Relaxed point defects in FeB4O7 (Cmcm)

Each is one defect in a periodic cell, named by the atoms that it adds and removes. Nearby atoms may have rearranged, and its site needn't be the most stable one. Unless it was free, the lattice is the bulk crystal's, which may come from another functional.

One interstitial H atom (B16Fe4HO28, net moment 1 μB), relaxed in r2SCAN+U with the lattice free:
49
Lattice="-0.017 6.5402 -0.0006 -5.4265 -3.2567 5.1985 5.4279 3.2558 5.1994" pbc="T T T"
Fe 0.01 1.485 1.296
B 1.28 5.245 1.317
B -1.3 5.265 1.306
O -0.002 5.969 1.307
O 1.404 4.437 2.491
O -1.427 4.464 2.478
B -2.228 3.28 2.605
B 2.216 3.257 2.609
O -1.415 2.103 2.721
O 1.411 2.074 2.727
O -2.376 0.176 3.903
O -0.013 0.568 3.906
B -1.288 1.304 3.903
B 1.282 1.279 3.904
O -3.062 3.44 3.903
O 3.048 3.423 3.904
Fe -0.025 5.047 3.905
O 2.359 6.697 3.903
O -4.004 -1.191 5.083
O -1.417 2.103 5.085
O 1.413 2.074 5.081
O 3.998 5.34 5.086
B -3.207 -0.002 5.207
B -2.229 3.28 5.201
B 2.217 3.257 5.199
B 3.196 6.527 5.201
O -4.008 1.193 5.337
O 1.407 4.437 5.318
O -1.427 4.464 5.328
O 3.993 7.724 5.327
O -2.37 -0.161 6.503
Fe 0.011 1.485 6.507
O -3.066 3.112 6.51
O 3.057 3.095 6.504
B 1.281 5.244 6.491
B -1.299 5.265 6.501
O -0.001 5.969 6.498
O 2.361 6.368 6.497
O 1.418 4.449 7.67
O -1.433 4.468 7.679
B -2.23 3.27 7.804
B 2.219 3.254 7.8
O -1.426 2.083 7.92
O 1.422 2.065 7.924
O -0.003 0.536 9.105
B -1.283 1.269 9.102
B 1.282 1.257 9.103
H -0.003 3.377 9.105
Fe -0.004 4.866 9.104
